Relaxed structures from a DFT study of Fe on Ir's site at the coherent twin boundary on (111) in Ir (Fm-3m)

They can include metastable forms and reference structures, such as a clean host or a free molecule. Learned potentials proposed many of the starting structures, and made any amorphous part.

A guest at one site (FeIr191, net moment 3.4 μB), relaxed in r2SCAN:
192
Lattice="8.1569 -4.7094 0 0 9.4187 0 0 0 35.5277" pbc="T T T"
Ir 6.798 -2.351 0.001
Ir 0.005 0.003 0.005
Ir 2.719 0.009 0.007
Ir 5.433 0.003 0.005
Ir 8.154 -0.003 0.001
Ir 1.367 2.35 0.007
Ir 4.071 2.35 0.007
Ir 6.796 2.358 0.001
Ir 2.719 4.704 0.005
Ir 5.441 4.707 0.001
Ir 1.363 7.063 0.001
Ir 4.075 7.063 0.001
Ir 5.438 -3.14 2.217
Ir 1.369 -0.767 2.216
Ir 4.069 -0.767 2.216
Ir 6.797 -0.785 2.217
Ir 0.02 1.57 2.216
Fe 2.719 1.57 2.215
Ir 5.418 1.57 2.216
Ir 1.37 3.907 2.216
Ir 4.068 3.907 2.216
Ir 6.797 3.924 2.217
Ir 0 6.279 2.217
Ir 2.719 6.279 2.217
Ir 2.719 -1.564 4.432
Ir 5.44 -1.567 4.436
Ir 1.366 0.789 4.43
Ir 4.072 0.789 4.43
Ir 6.796 0.781 4.436
Ir 0.005 3.137 4.432
Ir 2.719 3.132 4.43
Ir 5.433 3.137 4.432
Ir 8.154 3.143 4.436
Ir 1.363 5.495 4.436
Ir 4.075 5.495 4.436
Ir 6.799 5.491 4.436
Ir 4.08 -2.351 6.644
Ir 6.8 -2.358 6.644
Ir 2.719 0.003 6.645
Ir 1.362 2.353 6.645
Ir 4.076 2.353 6.645
Ir 6.794 2.352 6.644
Ir 0.004 4.708 6.644
Ir 5.434 4.708 6.644
Ir 1.358 7.068 6.644
Ir 5.441 -0.002 6.651
Ir 2.719 4.713 6.651
Ir 8.154 4.708 6.651
Ir 5.438 -3.14 8.876
Ir 1.36 -0.785 8.878
Ir 4.078 -0.785 8.878
Ir 6.794 -0.783 8.87
Ir 0 1.57 8.878
Ir 2.719 1.57 8.872
Ir 5.438 1.57 8.878
Ir 1.359 3.924 8.878
Ir 4.079 3.924 8.878
Ir 6.801 3.927 8.87
Ir 0 6.279 8.876
Ir 2.719 6.275 8.87
Ir 6.797 -2.353 11.105
Ir 0 0 11.107
Ir 2.719 0 11.105
Ir 5.438 0 11.107
Ir 8.155 0 11.105
Ir 1.359 2.355 11.105
Ir 4.079 2.355 11.105
Ir 6.798 2.356 11.105
Ir 2.719 4.709 11.107
Ir 5.44 4.709 11.105
Ir 1.361 7.063 11.105
Ir 4.077 7.063 11.105
Ir 6.797 -3.925 13.315
Ir 2.719 -1.57 13.314
Ir 5.438 -1.57 13.315
Ir 1.359 0.785 13.315
Ir 4.079 0.785 13.315
Ir 6.798 0.785 13.315
Ir 0 3.14 13.314
Ir 2.719 3.14 13.315
Ir 5.438 3.14 13.314
Ir 1.359 5.494 13.315
Ir 4.078 5.494 13.315
Ir 0 7.849 13.315
Ir 5.438 -3.14 15.54
Ir 1.36 -0.785 15.539
Ir 4.078 -0.785 15.539
Ir 6.797 -0.785 15.538
Ir 0 1.57 15.539
Ir 2.719 1.57 15.538
Ir 5.438 1.57 15.539
Ir 1.359 3.924 15.539
Ir 4.079 3.924 15.539
Ir 6.798 3.925 15.538
Ir 0 6.279 15.54
Ir 2.719 6.279 15.538
Ir 4.078 -2.355 17.76
Ir 6.798 -2.355 17.76
Ir 0 0 17.76
Ir 2.719 0 17.76
Ir 5.438 0 17.76
Ir 1.36 2.355 17.76
Ir 4.078 2.355 17.76
Ir 6.797 2.355 17.76
Ir 0 4.709 17.76
Ir 2.719 4.71 17.76
Ir 5.438 4.709 17.76
Ir 1.36 7.064 17.76
Ir 6.797 -3.925 19.981
Ir 2.719 -1.57 19.981
Ir 5.438 -1.57 19.981
Ir 1.359 0.785 19.981
Ir 4.079 0.785 19.981
Ir 6.797 0.785 19.981
Ir 0 3.14 19.981
Ir 2.719 3.14 19.981
Ir 5.438 3.14 19.981
Ir 1.36 5.494 19.981
Ir 4.078 5.494 19.981
Ir 0 7.849 19.981
Ir 5.438 -3.14 22.205
Ir 1.36 -0.785 22.205
Ir 4.078 -0.785 22.205
Ir 6.797 -0.785 22.205
Ir 0 1.57 22.205
Ir 2.719 1.57 22.204
Ir 5.438 1.57 22.205
Ir 1.359 3.924 22.205
Ir 4.079 3.924 22.205
Ir 6.797 3.925 22.205
Ir 0 6.279 22.205
Ir 2.719 6.279 22.205
Ir 4.078 -2.355 24.414
Ir 6.797 -2.355 24.414
Ir 0 0 24.414
Ir 2.719 0 24.413
Ir 5.438 0 24.414
Ir 1.359 2.355 24.413
Ir 4.079 2.355 24.413
Ir 6.798 2.355 24.414
Ir 0 4.709 24.414
Ir 2.719 4.71 24.414
Ir 5.438 4.709 24.414
Ir 1.359 7.064 24.414
Ir 6.797 -3.924 26.645
Ir 2.719 -1.569 26.645
Ir 5.438 -1.57 26.645
Ir 1.36 0.785 26.642
Ir 4.078 0.785 26.642
Ir 6.797 0.785 26.645
Ir 0.001 3.139 26.645
Ir 2.719 3.139 26.642
Ir 5.437 3.139 26.645
Ir 1.359 5.494 26.645
Ir 4.079 5.494 26.645
Ir 0 7.849 26.645
Ir 4.078 -2.355 28.874
Ir 6.797 -2.354 28.874
Ir 2.719 0.001 28.874
Ir 5.439 -0.001 28.875
Ir 1.36 2.354 28.874
Ir 4.078 2.354 28.874
Ir 6.797 2.355 28.874
Ir 0 4.709 28.874
Ir 2.719 4.711 28.875
Ir 5.438 4.709 28.874
Ir 8.156 4.709 28.875
Ir 1.36 7.064 28.874
Ir 5.438 -3.14 31.083
Ir 1.359 -0.785 31.081
Ir 4.079 -0.785 31.081
Ir 6.8 -0.786 31.089
Ir 0 1.569 31.081
Ir 2.719 1.57 31.086
Ir 5.438 1.569 31.081
Ir 1.36 3.925 31.081
Ir 4.078 3.925 31.081
Ir 6.795 3.923 31.089
Ir 0 6.279 31.083
Ir 2.719 6.282 31.089
Ir 6.8 -3.921 33.308
Ir 5.434 -1.569 33.308
Ir 8.155 -1.568 33.301
Ir 1.361 0.786 33.308
Ir 4.077 0.786 33.308
Ir 6.794 0.788 33.308
Ir 2.719 3.137 33.308
Ir 5.44 3.141 33.301
Ir 1.358 5.49 33.308
Ir 4.08 5.49 33.308
Ir 0.004 7.85 33.308
Ir 2.719 7.846 33.301

A guest at one site (FeIr191, net moment 3.5 μB), relaxed in r2SCAN:
192
Lattice="8.1569 -4.7094 0 0 9.4187 0 0 0 35.5277" pbc="T T T"
Ir 4.078 -2.355 0
Ir 6.797 -2.354 0
Ir 2.719 0.001 0
Ir 5.44 -0.001 0.002
Ir 1.36 2.354 0
Ir 4.078 2.354 0
Ir 6.798 2.355 0
Ir 0 4.709 0
Ir 2.719 4.711 0.002
Ir 5.438 4.709 0
Ir 8.155 4.708 0.002
Ir 1.36 7.064 0
Ir 5.438 -3.14 2.219
Ir 1.36 -0.784 2.219
Ir 4.078 -0.784 2.219
Ir 6.799 -0.786 2.226
Ir 0.001 1.569 2.219
Ir 2.719 1.57 2.226
Ir 5.437 1.569 2.219
Ir 1.36 3.924 2.219
Ir 4.078 3.924 2.219
Ir 6.795 3.923 2.226
Ir 0 6.279 2.219
Ir 2.719 6.282 2.226
Ir 6.8 -3.921 4.447
Ir 5.434 -1.569 4.447
Ir 8.151 -1.567 4.435
Ir 1.361 0.786 4.449
Ir 4.077 0.786 4.449
Ir 6.795 0.788 4.447
Ir 2.719 3.137 4.449
Ir 5.444 3.143 4.435
Ir 1.358 5.491 4.447
Ir 4.08 5.491 4.447
Ir 0.004 7.849 4.447
Ir 2.719 7.842 4.435
Ir 4.075 -2.353 6.655
Ir 6.801 -2.352 6.655
Ir 0.007 0.004 6.658
Ir 2.719 0.011 6.672
Ir 5.431 0.004 6.658
Ir 1.369 2.349 6.672
Ir 4.069 2.349 6.672
Ir 6.794 2.357 6.655
Ir 0 4.705 6.655
Ir 2.719 4.701 6.658
Ir 5.438 4.705 6.655
Ir 1.363 7.066 6.655
Ir 5.438 -3.14 8.878
Ir 1.36 -0.774 8.878
Ir 4.077 -0.774 8.878
Ir 6.796 -0.784 8.878
Ir 0.01 1.565 8.878
Fe 2.719 1.57 8.878
Ir 5.428 1.565 8.878
Ir 1.369 3.918 8.878
Ir 4.069 3.918 8.878
Ir 6.799 3.925 8.878
Ir 0 6.279 8.878
Ir 2.719 6.278 8.878
Ir 4.075 -2.353 11.102
Ir 6.801 -2.352 11.102
Ir 0.007 0.004 11.099
Ir 2.719 0.011 11.084
Ir 5.431 0.004 11.099
Ir 1.369 2.349 11.084
Ir 4.069 2.349 11.084
Ir 6.794 2.357 11.102
Ir 0 4.705 11.102
Ir 2.719 4.701 11.099
Ir 5.438 4.705 11.102
Ir 1.363 7.066 11.102
Ir 6.8 -3.921 13.31
Ir 5.434 -1.569 13.31
Ir 8.151 -1.567 13.322
Ir 1.361 0.786 13.308
Ir 4.077 0.786 13.308
Ir 6.795 0.788 13.31
Ir 2.719 3.137 13.308
Ir 5.444 3.143 13.322
Ir 1.358 5.491 13.31
Ir 4.08 5.491 13.31
Ir 0.004 7.849 13.31
Ir 2.719 7.842 13.322
Ir 5.438 -3.14 15.537
Ir 1.36 -0.784 15.538
Ir 4.078 -0.784 15.538
Ir 6.799 -0.786 15.53
Ir 0.001 1.569 15.538
Ir 2.719 1.57 15.531
Ir 5.437 1.569 15.538
Ir 1.36 3.924 15.538
Ir 4.078 3.924 15.538
Ir 6.795 3.923 15.53
Ir 0 6.279 15.537
Ir 2.719 6.282 15.53
Ir 4.078 -2.355 17.757
Ir 6.797 -2.354 17.757
Ir 2.719 0.001 17.757
Ir 5.44 -0.001 17.755
Ir 1.36 2.354 17.757
Ir 4.078 2.354 17.757
Ir 6.798 2.355 17.757
Ir 0 4.709 17.757
Ir 2.719 4.711 17.755
Ir 5.438 4.709 17.757
Ir 8.155 4.708 17.755
Ir 1.36 7.064 17.757
Ir 6.797 -3.924 19.977
Ir 2.719 -1.569 19.978
Ir 5.438 -1.57 19.977
Ir 1.36 0.785 19.979
Ir 4.078 0.785 19.979
Ir 6.798 0.785 19.977
Ir 0 3.139 19.978
Ir 2.719 3.139 19.979
Ir 5.438 3.139 19.978
Ir 1.359 5.494 19.977
Ir 4.079 5.494 19.977
Ir 0 7.849 19.977
Ir 5.438 -3.14 22.202
Ir 1.359 -0.785 22.202
Ir 4.078 -0.785 22.202
Ir 6.797 -0.785 22.201
Ir 0 1.57 22.202
Ir 2.719 1.57 22.203
Ir 5.438 1.57 22.202
Ir 1.359 3.925 22.202
Ir 4.079 3.925 22.202
Ir 6.798 3.925 22.201
Ir 0 6.279 22.202
Ir 2.719 6.279 22.201
Ir 4.078 -2.355 24.412
Ir 6.797 -2.355 24.412
Ir -0.001 0 24.412
Ir 2.719 0 24.411
Ir 5.439 0 24.412
Ir 1.36 2.355 24.411
Ir 4.078 2.355 24.411
Ir 6.797 2.355 24.412
Ir 0 4.709 24.412
Ir 2.719 4.71 24.412
Ir 5.438 4.709 24.412
Ir 1.36 7.064 24.412
Ir 6.797 -3.924 26.642
Ir 2.719 -1.57 26.642
Ir 5.438 -1.57 26.642
Ir 1.36 0.785 26.642
Ir 4.078 0.785 26.642
Ir 6.798 0.785 26.642
Ir 0 3.139 26.642
Ir 2.719 3.139 26.642
Ir 5.438 3.139 26.642
Ir 1.359 5.494 26.642
Ir 4.079 5.494 26.642
Ir 0 7.849 26.642
Ir 4.078 -2.355 28.873
Ir 6.797 -2.355 28.873
Ir -0.001 0 28.873
Ir 2.719 0 28.873
Ir 5.439 0 28.873
Ir 1.36 2.355 28.873
Ir 4.078 2.355 28.873
Ir 6.797 2.355 28.873
Ir 0 4.709 28.873
Ir 2.719 4.71 28.873
Ir 5.438 4.709 28.873
Ir 1.36 7.064 28.873
Ir 5.438 -3.14 31.082
Ir 1.359 -0.785 31.082
Ir 4.078 -0.785 31.082
Ir 6.797 -0.785 31.084
Ir 0 1.57 31.082
Ir 2.719 1.57 31.081
Ir 5.438 1.57 31.082
Ir 1.359 3.925 31.082
Ir 4.079 3.925 31.082
Ir 6.798 3.925 31.084
Ir 0 6.279 31.082
Ir 2.719 6.279 31.084
Ir 6.797 -3.924 33.308
Ir 2.719 -1.569 33.307
Ir 5.438 -1.57 33.308
Ir 1.36 0.785 33.306
Ir 4.078 0.785 33.306
Ir 6.798 0.785 33.308
Ir 0 3.139 33.307
Ir 2.719 3.139 33.306
Ir 5.438 3.139 33.307
Ir 1.359 5.494 33.308
Ir 4.079 5.494 33.308
Ir 0 7.849 33.308

A guest at one site (FeIr191, net moment 3.7 μB), relaxed in r2SCAN:
192
Lattice="8.1569 -4.7094 0 0 9.4187 0 0 0 35.5277" pbc="T T T"
Ir 4.081 -2.356 0.006
Ir 6.798 -2.354 -0.003
Ir 0 0 0.002
Ir 2.72 -0.001 -0.003
Ir 5.438 0 -0.001
Ir 1.359 2.356 -0.003
Ir 4.076 2.353 0.006
Ir 6.796 2.354 -0.003
Ir 0 4.713 0.006
Ir 2.719 4.709 -0.001
Ir 5.437 4.709 -0.003
Ir 1.361 7.064 -0.003
Ir 5.436 -3.138 2.215
Ir 1.357 -0.784 2.221
Ir 4.075 -0.782 2.222
Ir 6.796 -0.789 2.222
Ir 0 1.567 2.221
Ir 2.721 1.571 2.215
Ir 5.442 1.571 2.222
Ir 1.36 3.92 2.222
Ir 4.082 3.927 2.222
Ir 6.8 3.926 2.221
Ir 0 6.277 2.215
Ir 2.715 6.28 2.222
Ir 6.803 -3.928 4.448
Ir 2.714 -1.567 4.449
Ir 5.435 -1.571 4.445
Ir 1.354 0.782 4.448
Ir 4.078 0.788 4.445
Ir 6.8 0.784 4.445
Ir 0 3.133 4.449
Ir 2.722 3.138 4.445
Ir 5.443 3.143 4.449
Ir 1.357 5.493 4.445
Ir 4.079 5.497 4.445
Ir 0 7.856 4.448
Ir 5.438 0 6.649
Ir 2.719 4.709 6.649
Ir 4.079 -2.355 6.651
Ir 6.809 -2.375 6.651
Fe 0 0 6.664
Ir 2.695 0 6.651
Ir 1.348 2.334 6.651
Ir 4.078 2.354 6.651
Ir 6.81 2.375 6.651
Ir 0 4.71 6.651
Ir 5.462 4.71 6.651
Ir 1.347 7.085 6.651
Ir 5.441 -3.142 8.872
Ir 1.357 -0.783 8.867
Ir 4.078 -0.787 8.875
Ir 6.8 -0.784 8.875
Ir 0 1.567 8.867
Ir 2.716 1.568 8.872
Ir 5.436 1.571 8.875
Ir 1.357 3.925 8.875
Ir 4.079 3.922 8.875
Ir 6.8 3.926 8.867
Ir 0 6.283 8.872
Ir 2.721 6.281 8.875
Ir 4.078 -2.354 11.107
Ir 6.796 -2.356 11.104
Ir 0 0 11.087
Ir 2.719 0.002 11.104
Ir 5.438 0 11.104
Ir 1.361 2.354 11.104
Ir 4.079 2.355 11.107
Ir 6.799 2.354 11.104
Ir 0 4.709 11.107
Ir 2.719 4.709 11.104
Ir 5.438 4.711 11.104
Ir 1.358 7.063 11.104
Ir 6.799 -3.925 13.312
Ir 2.718 -1.569 13.314
Ir 5.438 -1.57 13.313
Ir 1.358 0.784 13.312
Ir 4.078 0.785 13.313
Ir 6.798 0.785 13.313
Ir 0 3.138 13.314
Ir 2.719 3.139 13.313
Ir 5.439 3.14 13.314
Ir 1.359 5.495 13.313
Ir 4.079 5.494 13.313
Ir 0 7.85 13.312
Ir 5.438 -3.14 15.537
Ir 1.359 -0.785 15.537
Ir 4.079 -0.785 15.537
Ir 6.797 -0.784 15.537
Ir 0 1.57 15.537
Ir 2.719 1.57 15.537
Ir 5.438 1.569 15.537
Ir 1.36 3.925 15.537
Ir 4.078 3.924 15.537
Ir 6.798 3.925 15.537
Ir 0 6.279 15.537
Ir 2.719 6.279 15.537
Ir 4.079 -2.355 17.757
Ir 6.798 -2.355 17.758
Ir 0 0 17.759
Ir 2.719 0 17.758
Ir 5.438 0 17.757
Ir 1.359 2.355 17.758
Ir 4.078 2.354 17.757
Ir 6.797 2.355 17.758
Ir 0 4.71 17.757
Ir 2.719 4.709 17.757
Ir 5.438 4.709 17.758
Ir 1.359 7.064 17.758
Ir 6.797 -3.924 19.979
Ir 2.719 -1.57 19.979
Ir 5.438 -1.57 19.979
Ir 1.36 0.785 19.979
Ir 4.079 0.785 19.979
Ir 6.797 0.785 19.979
Ir 0 3.14 19.979
Ir 2.719 3.14 19.979
Ir 5.438 3.139 19.979
Ir 1.36 5.494 19.979
Ir 4.078 5.494 19.979
Ir 0 7.849 19.979
Ir 5.438 -3.14 22.203
Ir 1.359 -0.785 22.204
Ir 4.079 -0.785 22.203
Ir 6.797 -0.785 22.203
Ir 0 1.57 22.204
Ir 2.719 1.57 22.203
Ir 5.438 1.57 22.203
Ir 1.359 3.925 22.203
Ir 4.078 3.924 22.203
Ir 6.797 3.925 22.204
Ir 0 6.279 22.203
Ir 2.719 6.279 22.203
Ir 4.079 -2.355 24.413
Ir 6.797 -2.355 24.413
Ir 0 0 24.412
Ir 2.719 0 24.413
Ir 5.438 0 24.413
Ir 1.36 2.355 24.413
Ir 4.078 2.355 24.413
Ir 6.797 2.355 24.413
Ir 0 4.709 24.413
Ir 2.719 4.709 24.413
Ir 5.438 4.709 24.413
Ir 1.36 7.064 24.413
Ir 6.798 -3.925 26.643
Ir 2.719 -1.57 26.643
Ir 5.438 -1.57 26.643
Ir 1.359 0.785 26.643
Ir 4.078 0.785 26.643
Ir 6.797 0.785 26.643
Ir 0 3.14 26.643
Ir 2.719 3.14 26.643
Ir 5.438 3.14 26.643
Ir 1.36 5.495 26.643
Ir 4.079 5.494 26.643
Ir 0 7.849 26.643
Ir 4.078 -2.354 28.874
Ir 6.797 -2.354 28.873
Ir 0 0 28.873
Ir 2.719 0 28.873
Ir 5.438 0 28.873
Ir 1.36 2.355 28.873
Ir 4.079 2.355 28.874
Ir 6.797 2.354 28.873
Ir 0 4.709 28.874
Ir 2.719 4.709 28.873
Ir 5.437 4.709 28.873
Ir 1.36 7.064 28.873
Ir 5.438 -3.14 31.083
Ir 1.359 -0.784 31.081
Ir 4.078 -0.785 31.084
Ir 6.797 -0.785 31.084
Ir 0 1.569 31.081
Ir 2.719 1.57 31.083
Ir 5.438 1.57 31.084
Ir 1.36 3.925 31.084
Ir 4.078 3.925 31.084
Ir 6.798 3.925 31.081
Ir 0 6.28 31.083
Ir 2.719 6.279 31.084
Ir 6.798 -3.925 33.307
Ir 2.72 -1.57 33.308
Ir 5.437 -1.57 33.306
Ir 1.359 0.785 33.307
Ir 4.078 0.785 33.306
Ir 6.798 0.785 33.306
Ir 0 3.14 33.308
Ir 2.719 3.139 33.306
Ir 5.437 3.139 33.308
Ir 1.359 5.494 33.306
Ir 4.078 5.495 33.306
Ir 0 7.849 33.307

A guest at one site (FeIr191, net moment 3.4 μB), relaxed in r2SCAN:
192
Lattice="8.1569 -4.7094 0 0 9.4187 0 0 0 35.5277" pbc="T T T"
Ir 0.002 0.001 0
Ir 2.717 0.001 0
Ir 5.435 0.003 0.001
Ir 8.156 -0.004 0.001
Ir 1.359 2.352 0
Ir 6.801 2.356 0.001
Ir 2.72 4.706 0.001
Ir 5.441 4.712 0.001
Ir 4.075 7.065 0.001
Ir 5.439 -3.136 2.221
Ir 1.359 -0.777 2.227
Ir 4.074 -0.782 2.224
Ir 6.795 -0.788 2.221
Ir 0.007 1.566 2.227
Ir 2.712 1.566 2.227
Ir 5.437 1.573 2.221
Ir 1.359 3.919 2.224
Ir 4.081 3.922 2.221
Ir 6.802 3.927 2.224
Ir 0.004 6.278 2.221
Ir 2.715 6.278 2.221
Ir 6.817 -3.924 4.44
Ir 2.709 -1.553 4.44
Ir 5.437 -1.569 4.44
Fe 1.359 0.785 4.437
Ir 4.059 0.785 4.44
Ir 6.797 0.785 4.441
Ir 0.009 3.122 4.44
Ir 2.71 3.122 4.44
Ir 5.438 3.14 4.44
Ir 1.359 5.494 4.44
Ir 4.078 5.494 4.441
Ir 0.01 7.866 4.44
Ir 4.081 -2.352 6.645
Ir 6.802 -2.358 6.64
Ir 0.011 0.007 6.637
Ir 2.708 0.007 6.637
Ir 5.436 -0.003 6.645
Ir 1.359 2.341 6.637
Ir 4.073 2.352 6.64
Ir 6.795 2.358 6.645
Ir 0.004 4.71 6.645
Ir 2.715 4.71 6.645
Ir 5.439 4.706 6.645
Ir 1.359 7.07 6.64
Ir 1.359 -0.786 8.876
Ir 4.077 -0.784 8.882
Ir 6.8 -0.786 8.873
Ir -0.001 1.57 8.876
Ir 2.72 1.57 8.876
Ir 5.436 1.567 8.873
Ir 8.156 1.573 8.873
Ir 1.359 3.923 8.882
Ir 4.075 3.924 8.873
Ir 6.799 3.925 8.882
Ir 2.72 6.282 8.873
Ir 5.44 6.277 8.873
Ir 4.08 -2.354 11.104
Ir 6.797 -2.355 11.105
Ir 0 0 11.105
Ir 2.719 0 11.105
Ir 5.438 -0.002 11.104
Ir 1.359 2.355 11.105
Ir 4.078 2.355 11.105
Ir 6.796 2.355 11.104
Ir 0.001 4.71 11.104
Ir 2.718 4.71 11.104
Ir 5.438 4.708 11.104
Ir 1.359 7.064 11.105
Ir 6.798 -3.924 13.315
Ir 2.719 -1.57 13.315
Ir 5.438 -1.57 13.314
Ir 1.359 0.785 13.315
Ir 4.078 0.785 13.315
Ir 6.797 0.785 13.312
Ir 0 3.139 13.315
Ir 2.719 3.139 13.315
Ir 5.438 3.14 13.314
Ir 1.359 5.494 13.314
Ir 4.078 5.494 13.312
Ir 0 7.849 13.315
Ir 5.438 -3.139 15.538
Ir 1.359 -0.785 15.538
Ir 4.079 -0.785 15.538
Ir 6.797 -0.785 15.538
Ir 0 1.57 15.538
Ir 2.719 1.57 15.538
Ir 5.438 1.57 15.538
Ir 1.359 3.925 15.538
Ir 4.078 3.924 15.538
Ir 6.797 3.924 15.538
Ir 0 6.279 15.538
Ir 2.719 6.279 15.538
Ir 4.078 -2.355 17.759
Ir 6.797 -2.355 17.759
Ir 0 0 17.759
Ir 2.719 0 17.759
Ir 5.438 0 17.759
Ir 1.359 2.355 17.759
Ir 4.078 2.355 17.759
Ir 6.797 2.355 17.759
Ir 0 4.709 17.759
Ir 2.719 4.709 17.759
Ir 5.438 4.709 17.759
Ir 1.359 7.064 17.759
Ir 6.797 -3.924 19.98
Ir 2.719 -1.57 19.98
Ir 5.438 -1.57 19.98
Ir 1.359 0.785 19.981
Ir 4.078 0.785 19.98
Ir 6.797 0.785 19.98
Ir 0 3.14 19.98
Ir 2.719 3.14 19.98
Ir 5.438 3.14 19.98
Ir 1.359 5.494 19.98
Ir 4.078 5.494 19.98
Ir 0 7.849 19.98
Ir 5.438 -3.14 22.204
Ir 1.359 -0.785 22.204
Ir 4.079 -0.785 22.204
Ir 6.797 -0.785 22.204
Ir 0 1.57 22.204
Ir 2.719 1.57 22.204
Ir 5.438 1.57 22.204
Ir 1.359 3.925 22.204
Ir 4.078 3.924 22.204
Ir 6.797 3.924 22.204
Ir 0 6.279 22.204
Ir 2.719 6.279 22.204
Ir 4.078 -2.355 24.414
Ir 6.797 -2.354 24.413
Ir 0 0 24.413
Ir 2.719 0 24.413
Ir 5.438 0 24.414
Ir 1.359 2.355 24.413
Ir 4.079 2.355 24.413
Ir 6.797 2.355 24.414
Ir 0 4.709 24.414
Ir 2.719 4.709 24.414
Ir 5.438 4.709 24.414
Ir 1.359 7.064 24.413
Ir 6.797 -3.924 26.643
Ir 2.719 -1.57 26.643
Ir 5.438 -1.57 26.645
Ir 1.359 0.785 26.643
Ir 4.078 0.785 26.643
Ir 6.797 0.785 26.643
Ir 0 3.14 26.643
Ir 2.719 3.14 26.643
Ir 5.438 3.14 26.645
Ir 1.359 5.494 26.645
Ir 4.078 5.494 26.643
Ir 0 7.849 26.643
Ir 4.079 -2.355 28.875
Ir 6.798 -2.355 28.874
Ir 0 0 28.872
Ir 2.718 0 28.872
Ir 5.438 0 28.875
Ir 1.359 2.354 28.872
Ir 4.078 2.354 28.874
Ir 6.797 2.355 28.875
Ir 0 4.71 28.875
Ir 2.719 4.71 28.875
Ir 5.438 4.709 28.875
Ir 1.359 7.064 28.874
Ir 5.438 -3.139 31.083
Ir 1.359 -0.784 31.083
Ir 4.079 -0.785 31.084
Ir 6.797 -0.785 31.083
Ir 0 1.57 31.083
Ir 2.719 1.57 31.083
Ir 5.438 1.57 31.083
Ir 1.359 3.925 31.084
Ir 4.079 3.924 31.083
Ir 6.797 3.924 31.084
Ir 0 6.279 31.083
Ir 2.719 6.279 31.083
Ir 6.797 -3.925 33.304
Ir 2.72 -1.57 33.304
Ir 5.44 -1.571 33.312
Ir 1.359 0.785 33.31
Ir 4.079 0.784 33.304
Ir 6.797 0.785 33.307
Ir 0 3.14 33.304
Ir 2.719 3.14 33.304
Ir 5.435 3.138 33.312
Ir 1.359 5.497 33.312
Ir 4.078 5.494 33.307
Ir -0.001 7.849 33.304
Ir 6.795 -2.353 35.522
Ir 4.081 2.356 35.522
Ir 1.359 7.062 35.522
